Relaxed structures from a DFT study of interstitial H near the interface of amorphous Al2O3 on amorphous In3GaZn2O8

They can include metastable forms and reference structures, such as a clean host or a free molecule. Learned potentials proposed many of the starting structures, and made any amorphous part.

A periodic cell (Al104Ga20HIn60O316Zn40, net moment 1 μB), relaxed in HSE06:
541
Lattice="11 11 0 -11 11 0 0 0 26.1985" pbc="T T T"
O -3.46 9.466 0.244
O 7.54 9.465 0.247
O 0.33 10.056 0.205
O 0.338 21.065 0.206
In -2.758 3.523 0.4
In -2.748 14.521 0.395
O -5.47 7.185 0.609
O 5.535 7.179 0.613
In 2.584 3.748 0.659
In 2.586 14.748 0.66
Zn -4.07 11.226 0.802
Zn 6.932 11.226 0.802
Zn -7.393 11.338 0.774
Zn 3.602 11.333 0.773
O -1.752 5.165 1.025
Ga -5.257 5.304 1.043
O -1.753 16.167 1.027
Ga -5.255 16.296 1.048
In 3.467 7.461 1.095
O 1.314 7.708 1.136
In -1.616 9.087 1.079
O -5.003 14.197 1.14
O 5.998 14.191 1.136
In 3.464 18.465 1.094
O 1.313 18.71 1.135
In -1.616 20.091 1.084
O 3.873 5.219 1.417
In 0.106 6.005 1.42
O 3.873 16.22 1.414
In 0.105 17.007 1.419
Zn 0.059 2.409 1.615
Zn 0.063 13.407 1.614
O -1.813 2.256 1.709
O -7.726 9.67 1.746
O 3.274 9.666 1.748
O -1.81 13.255 1.709
O -7.695 13.033 1.921
O 3.306 13.029 1.918
Zn -9.664 9.715 1.952
Zn 1.336 9.706 1.95
O 1.055 3.969 2.273
O 1.057 14.964 2.273
O -1.532 7.484 2.402
O -5.138 11.128 2.428
O 5.866 11.126 2.43
O -1.532 18.485 2.402
O -2.137 10.494 2.577
O 8.864 10.496 2.581
O -10.13 11.791 2.576
O 0.872 11.785 2.571
O -4.465 5.668 2.749
Zn -2.525 5.721 2.726
Zn -2.527 16.722 2.728
In -5.634 13.126 2.773
In 5.367 13.125 2.772
O -4.466 16.667 2.754
O -7.085 7.26 3.147
O 3.914 7.26 3.15
Zn 4.133 5.169 3.422
Zn 4.132 16.169 3.419
Zn -2.118 2.702 3.543
Ga -0.666 11.078 3.501
Ga 10.334 11.081 3.507
Ga -8.645 12.533 3.48
Ga 2.355 12.529 3.476
Zn -2.118 13.701 3.542
O 0.577 6.492 3.609
In -6.738 9.434 3.582
O 0.256 9.431 3.635
In 4.261 9.431 3.584
O 0.577 17.491 3.606
O 0.256 20.434 3.634
O -1.554 4.487 4.024
O -3.832 12.954 3.952
O 7.168 12.955 3.953
O -1.553 15.486 4.024
Ga -0.792 7.725 4.111
Ga -0.791 18.725 4.111
O -4.86 8.925 4.189
O 6.139 8.925 4.196
In -3.74 10.695 4.155
In 7.261 10.694 4.157
O -6.257 14.502 4.179
O 4.742 14.502 4.177
In 0.656 4.426 4.312
Zn 2.321 7.09 4.299
O -7.474 11.336 4.29
O 3.526 11.334 4.29
In 0.657 15.425 4.311
Zn 2.321 18.09 4.297
O -0.959 1.471 4.619
In -4.564 6.899 4.582
In 6.437 6.899 4.588
O -0.958 12.467 4.614
O 2.674 5.257 4.836
O 2.675 16.257 4.834
O 1.777 2.572 4.888
O 1.777 13.569 4.883
O -2.455 7.133 4.995
O -2.454 18.134 4.995
O -8.057 8.689 5.229
O 2.941 8.688 5.233
Zn 1.184 9.478 5.391
Zn 1.187 20.48 5.388
O -2.182 10.162 5.594
O 8.822 10.166 5.596
In -4.688 13.881 5.617
In 6.314 13.882 5.617
O -4.138 4.993 5.68
O -4.137 15.993 5.684
O -0.163 8.09 5.892
O -0.16 19.091 5.889
Zn -6.671 11.505 6.045
O -4.653 11.487 5.992
Zn 4.331 11.504 6.045
O 6.351 11.488 5.993
In -2.035 4.971 6.058
In -2.033 15.97 6.057
In 3.115 3.88 6.231
In 3.117 14.875 6.224
O 0.114 4.851 6.285
O -5.83 6.936 6.262
O 5.165 6.933 6.266
O 0.117 15.851 6.283
Zn 1.163 1.587 6.527
In -1.845 12.037 6.483
In 9.154 12.04 6.488
Zn 1.162 12.582 6.52
O -6.482 13.391 6.611
O 4.522 13.389 6.609
O -2.887 13.939 6.748
O -2.886 2.942 6.753
In -2.12 8.397 6.831
In -2.116 19.399 6.833
O 1.156 10.648 6.875
O -9.835 10.652 6.871
Zn 0.373 6.569 7.067
In -7.109 8.249 7.118
In 3.889 8.248 7.122
Zn 0.375 17.569 7.065
Zn -5.142 5.467 7.309
Zn -5.143 16.465 7.313
O -0.403 2.03 7.494
O -0.402 13.031 7.486
O -1.654 6.407 7.639
O -6.681 10.28 7.599
O 4.317 10.281 7.6
O -1.653 17.405 7.635
O 2.128 13.808 7.749
O 2.124 2.816 7.758
O 1.782 7.753 7.866
O 1.787 18.757 7.857
O -3.822 8.731 7.966
O 7.177 8.734 7.963
In -4.557 10.747 7.998
In 6.443 10.75 8
O 4.166 4.706 8.082
O 4.168 15.705 8.076
Ga 0.929 9.459 8.227
Ga 0.933 20.462 8.221
O -2.638 11.545 8.395
O 8.363 11.55 8.403
In -6.996 13.522 8.703
In 4.006 13.523 8.7
O -0.82 9.134 8.797
In -3.224 13.762 8.846
O -0.816 20.128 8.778
O -4.181 4.816 8.917
O -5.046 12.702 8.929
O 5.957 12.705 8.927
In 7.777 13.768 8.851
O -4.182 15.81 8.919
In 0.362 2.992 9.114
In 0.367 13.987 9.107
O -6.626 8.014 9.212
O 4.372 8.015 9.216
Zn -2.367 16.579 9.243
Zn -2.366 5.585 9.25
O -1.57 3.829 9.717
O -1.567 14.823 9.702
Zn 2.256 7.503 9.817
O -9.169 9.632 9.832
O 1.832 9.633 9.834
Zn 2.257 18.508 9.809
In -4.451 8.13 9.86
In 6.55 8.136 9.858
In -7.033 10.083 9.851
In 3.966 10.085 9.852
In 4.801 5.206 10.047
O -7.714 12.04 9.976
O 3.291 12.046 9.983
In 4.803 16.206 10.041
O -4.923 10.156 10.173
O 6.076 10.162 10.168
In -1.733 11.075 10.184
In 9.263 11.087 10.194
O -0.114 1.29 10.337
Ga -0.867 8.051 10.348
O -0.114 12.286 10.329
Ga -0.867 19.05 10.331
O 1.784 3.763 10.399
O -2.513 7.189 10.409
O 1.808 14.751 10.378
O -2.513 18.188 10.393
O 0.506 6.91 10.636
O 0.505 17.902 10.61
Zn -9.462 11.428 10.665
Zn 1.539 11.427 10.665
O -6.41 14.256 10.712
O 4.604 14.257 10.707
Zn -5.053 12.645 10.928
Zn 5.949 12.645 10.929
O -3.036 12.665 10.881
O 7.964 12.678 10.892
O 3.189 17.316 11.041
O 3.187 6.314 11.051
O -5.017 6.51 11.133
O 5.983 6.515 11.131
O -1.177 9.511 11.525
O -1.177 20.511 11.508
Ga -8.042 13.813 11.571
Ga 2.974 13.801 11.565
In 1.404 16.32 11.821
In -1.803 2.973 11.891
In 1.389 5.33 11.853
In -1.799 13.965 11.869
O -7.284 9.528 12.011
O 3.704 9.535 12.013
Zn -3.165 17.405 12.139
Zn -3.167 6.415 12.16
In -6.545 7.475 12.292
In 4.456 7.484 12.288
O -8.905 12.341 12.31
O 2.097 12.34 12.306
O -0.177 3.998 12.446
O -0.161 14.982 12.401
O -3.06 4.553 12.633
O -3.078 15.535 12.586
O -4.801 8.53 12.739
O 6.19 8.551 12.731
O -5.658 12.208 12.69
O 5.341 12.224 12.697
O 2.88 4.135 12.848
Zn -5.487 10.323 12.796
Zn 5.496 10.337 12.807
O 2.901 15.132 12.834
O -0.979 1.411 13.313
Ga -1.1 8.974 13.311
O -0.98 12.417 13.309
Ga -1.096 19.971 13.296
O -2.327 7.592 13.514
O -2.339 18.6 13.478
Ga 0.84 1.455 13.609
Ga 0.839 12.454 13.6
O 0.605 8.398 13.749
In -8.541 9.464 13.659
In 2.449 9.451 13.663
O 0.62 19.401 13.703
O 0.857 5.687 14.004
O 3.391 7.531 14.01
O 0.875 16.675 13.957
O 3.381 18.53 14.009
Al -0.051 15.221 14.123
Al -0.055 4.226 14.171
Ga -5.108 13.026 14.212
Ga 5.901 13.034 14.22
O -5.337 14.869 14.236
Al -3.492 4.212 14.308
O 5.67 14.878 14.269
Al -3.498 15.205 14.266
Zn 3.836 4.465 14.384
Zn 3.834 15.465 14.384
O -3.304 13.408 14.456
O 7.707 13.413 14.467
In -3.894 8.511 14.608
In 7.11 8.518 14.594
O -9.653 10.967 14.575
O 1.35 10.972 14.57
O 0.937 2.894 14.747
O -4.652 10.462 14.689
O 6.356 10.471 14.688
O 0.936 13.902 14.731
O -1.588 9.944 14.831
O 9.424 9.933 14.825
Al 0.757 18.092 14.893
Al 0.731 7.099 14.954
O -1.572 15.497 14.974
O -1.56 4.489 15.072
In -1.864 12.09 15.212
In 9.145 12.079 15.218
O -3.742 16.69 15.338
O -3.731 5.696 15.378
O -7.953 9.379 15.73
O 3.051 9.385 15.73
O -0.819 18.248 15.752
O 4.041 5.772 15.909
O -0.81 7.264 15.868
Al -7.383 7.631 15.857
Al 3.625 7.634 15.856
O -5.755 12.572 15.94
O 5.247 12.575 15.944
O 4.033 16.773 15.916
Al -2.044 16.951 15.902
Al -2.041 5.976 15.969
O -5.395 7.68 15.957
O 5.613 7.681 15.951
O 1.909 6.88 16.214
O 1.891 17.872 16.196
O 3.01 3.532 16.29
Al -1.246 8.973 16.31
Al -9.188 10.529 16.279
Al 1.817 10.538 16.273
Al -4.854 11.067 16.307
Al 6.152 11.07 16.308
O 3.003 14.534 16.288
Al -1.233 19.944 16.297
Al -5.249 5.859 16.408
Al 5.76 5.857 16.393
Al 1.219 2.651 16.51
Al 1.212 13.656 16.491
O -2.936 8.48 16.627
O 8.075 8.47 16.613
O -0.619 2.076 16.687
Al 2.372 5.198 16.703
O -0.623 13.082 16.675
Al 2.363 16.199 16.707
O -3.174 11.416 16.797
O 7.832 11.415 16.799
O 0.278 9.733 16.938
O -8.958 12.149 16.892
O 2.035 12.159 16.892
O 0.277 20.716 16.948
O 0.646 4.328 17.039
Al -6.461 13.874 16.963
Al 4.535 13.876 16.963
O 0.641 15.321 17.05
O -5.265 15.187 17.223
O 5.723 15.191 17.238
Al -1.229 3.6 17.383
O -5.514 9.851 17.402
O 5.495 9.85 17.399
Al -1.225 14.585 17.412
Al -4.477 8.281 17.498
Al 6.535 8.278 17.489
O -2.114 16.163 17.49
O -2.116 5.184 17.553
O -2.961 13.901 17.845
O 8.035 13.909 17.826
H -0.628 18.187 17.849
O -7.175 7.761 17.866
O 3.834 7.764 17.863
O -4.394 6.419 17.974
O -4.379 17.414 17.961
Al -3.744 4.477 18.12
Al -3.734 15.477 18.107
O -8.423 10.273 18.223
O 2.58 10.279 18.218
Al -6.931 9.414 18.343
Al 4.073 9.417 18.336
Al 7.911 12.256 18.348
Al -3.092 12.245 18.352
O 2.533 5.323 18.454
O -6.804 13.047 18.461
O 4.193 13.05 18.462
O 2.526 16.325 18.458
Al 0.821 9.643 18.675
Al -8.471 12.151 18.722
Al 2.532 12.155 18.719
Al 0.82 20.645 18.693
O 1.424 2.602 18.81
O 1.418 13.592 18.832
Al 2.687 6.983 18.95
Al 2.692 17.981 18.968
Al 1.086 4.397 19.08
Al 1.098 15.385 19.1
O -0.804 3.524 19.178
O 1.312 8.027 19.166
O 6.804 8.559 19.244
O -4.543 11.632 19.167
O 6.459 11.639 19.162
O -0.81 14.517 19.198
O 1.323 19.03 19.195
O -4.205 8.562 19.253
O -0.861 9.12 19.276
O -0.845 20.149 19.331
O 0.026 5.785 19.448
O -1.679 11.911 19.369
O 9.319 11.929 19.375
Al -0.118 1.886 19.542
O 0.035 16.767 19.495
O -10.218 11.244 19.568
O 0.772 11.226 19.571
Al -0.122 12.875 19.556
Al -3.808 6.833 19.7
Al -3.804 17.83 19.692
O -3.521 4.775 19.875
Al -1.582 5.072 19.944
Al -0.355 7.468 19.911
O -3.511 15.776 19.865
Al -0.359 18.473 19.918
O -2.095 6.839 20.031
Al -5.938 12.576 19.972
Al 5.063 12.579 19.972
Al -1.582 16.062 19.981
O -2.094 17.831 20.045
O -6.495 9.396 20.138
O 4.509 9.396 20.131
Al -4.646 10.026 20.287
Al 6.356 10.025 20.278
Al -1.533 10.382 20.264
Al 9.461 10.412 20.285
O -7.663 11.916 20.407
O 3.334 11.916 20.404
O 3.411 6.812 20.547
O 3.421 17.801 20.559
O 1.816 4.349 20.906
O -5.085 6.427 20.887
O 5.91 6.424 20.87
O 1.83 15.335 20.916
O -5.105 13.874 20.97
O 5.894 13.87 20.977
O -3.048 10.241 21.059
O 7.944 10.25 21.063
O 0.429 1.94 21.28
Al -6.195 7.804 21.298
Al 4.803 7.803 21.287
O 0.425 12.924 21.292
Al -4.886 15.674 21.325
Al 6.118 15.67 21.331
O -5.447 11.407 21.386
O 5.548 11.403 21.38
Al -7.231 10.516 21.48
Al 3.776 10.519 21.475
Al -10.067 11.228 21.479
Al 0.935 11.21 21.471
O -1.184 4.665 21.625
Al 2.921 5.531 21.645
O 0.128 7.458 21.624
O -8.949 9.859 21.556
O 2.063 9.851 21.556
O 0.119 18.461 21.637
O -0.61 10.429 21.743
O -1.184 15.652 21.65
Al 2.924 16.526 21.66
O 10.381 10.466 21.762
O -4.862 8.835 21.961
O 6.138 8.826 21.953
Al 1.353 3.134 22.093
Al 1.353 14.122 22.099
O 4.338 4.608 22.215
O 4.339 15.6 22.229
Al -4.514 12.72 22.302
Al 6.492 12.708 22.308
Al 1.676 8.178 22.39
Al 1.667 19.186 22.392
Al 0.082 5.782 22.515
Al 0.084 16.785 22.531
O -7.406 8.301 22.581
O 3.6 8.283 22.582
Al -3.471 9.608 22.646
Al 7.521 9.608 22.646
O -2.856 13.318 22.699
O 8.148 13.321 22.698
O -3.843 4.878 22.84
O 1.857 6.329 22.803
O -3.845 15.877 22.836
O 1.858 17.335 22.806
Al -2.194 4.137 22.984
O -8.261 13.45 23.017
O 2.735 13.429 23.021
Al -2.204 15.121 22.994
O 0.607 4.074 23.336
O -7.041 10.946 23.288
O 3.958 10.934 23.288
O 0.62 15.074 23.343
Al -0.583 10.007 23.432
O 0.992 11.427 23.439
O -9.999 11.451 23.441
Al -0.593 21.014 23.441
O -2.059 8.917 23.462
Al -6.876 14.428 23.521
Al 4.121 14.409 23.522
O -2.064 19.922 23.464
O -3.991 11.107 23.562
O 6.996 11.104 23.555
O -1.229 5.905 23.75
O -5.438 13.407 23.689
O 5.561 13.395 23.692
O -1.221 16.911 23.765
O 0.71 8.817 23.86
Al -8.367 11.889 23.883
Al 2.625 11.867 23.882
O 0.708 19.832 23.863
O 4.966 6.446 24.098
O -6.031 6.463 24.088
Al -4.49 5.78 24.239
Al -6.9 7.927 24.21
Al 4.103 7.914 24.211
Al -4.486 16.776 24.242
Al -5.612 10.821 24.335
Al 5.386 10.813 24.336
Al -2.483 12.509 24.256
Al 8.539 12.54 24.262
Al -1.797 7.397 24.407
Al -1.797 18.402 24.41
O -1.674 3.374 24.605
O -1.195 11.326 24.564
O 9.809 11.336 24.57
O -1.673 14.371 24.607
O -3.489 7.135 24.833
O -5.655 9.119 24.808
O 5.346 9.11 24.807
O -3.489 18.132 24.836
Al 0.063 3.834 24.971
Al 0.063 14.829 24.971
O 2.78 8.051 25.348
O -7.006 14.394 25.305
O 3.993 14.387 25.305
O 2.778 19.059 25.347
Al 0.519 0.599 25.353
Al 0.511 11.59 25.355
O -4.423 4.643 25.593
Al 0.979 8.406 25.62
O -8.663 11.619 25.556
O 2.33 11.603 25.555
O -3.558 12.796 25.648
O 7.443 12.797 25.644
Al -5.331 13.586 25.592
Al 5.667 13.575 25.593
O -4.419 15.633 25.59
Al 0.978 19.417 25.622
O -0.782 7.78 25.786
Al -4.499 8.224 25.813
Al 6.503 8.221 25.817
O -5.827 11.767 25.825
O 5.172 11.759 25.827
O -0.783 18.793 25.788
O 0.434 2.315 25.855
O 0.434 13.307 25.853
O 1.013 4.925 25.98
O 1.01 15.919 25.984
